Relaxed structures from a DFT study of the aqueous cleavage of the Si-Cl bond of Si(SiH3)3-Cl (a cluster model of silicon after a halogen's etch) by OH⁻; 3 further explicit waters

They can include metastable forms and fragments. Learned potentials proposed many of the starting structures.

The reactants' complex (1 Cl, 16 H, 4 O and 4 Si atoms, charge -1, singlet), relaxed in B3LYP-D4 in a continuum of water:
25
pbc="F F F"
Si 2.634 0.685 1.244
Si 1.794 -1.003 -0.15
Si 0.689 -0.214 -2.069
Si 0.674 -2.745 0.953
Cl 3.573 -1.932 -0.976
O -1.113 2.433 -0.045
O -3.031 -0.652 0.061
O -0.393 0.115 1.002
O -3.21 1.664 -1.2
H 4.12 0.719 1.179
H 2.12 2.013 0.821
H 2.236 0.446 2.656
H -0.779 -0.389 -1.969
H 0.987 1.228 -2.277
H 1.18 -0.968 -3.253
H -0.643 -3.004 0.315
H 1.477 -3.995 0.886
H 0.456 -2.406 2.383
H -1.999 2.154 -0.554
H -0.498 2.74 -0.727
H -2.138 -0.562 0.446
H -0.396 0.209 1.967
H -3.957 2.21 -0.917
H -3.16 0.228 -0.422
H -0.622 1.026 0.644

The products' complex (1 Cl, 16 H, 4 O and 4 Si atoms, charge -1, singlet), relaxed in B3LYP-D4 in a continuum of water:
25
pbc="F F F"
Si -2.008 -2.007 -0.819
Si -1.13 0.147 -0.463
Si -1.021 1.316 -2.495
Si -2.504 1.305 1.059
Cl 4.192 -0.392 1.784
O 0.442 0.056 0.104
O 2.755 -1.184 -0.982
O 1.194 -1.02 2.398
O 2.409 2.025 0.633
H -3.401 -1.908 -1.333
H -2.028 -2.785 0.449
H -1.19 -2.757 -1.811
H -0.155 0.6 -3.47
H -2.387 1.434 -3.07
H -0.471 2.683 -2.29
H -3.888 1.386 0.52
H -2.549 0.605 2.371
H -2.002 2.687 1.285
H 0.63 -0.386 0.984
H 1.894 -0.771 -0.763
H 3.293 -1 -0.182
H 1.071 -1.982 2.426
H 2.169 -0.89 2.287
H 1.647 1.468 0.371
H 3.036 1.371 1.009
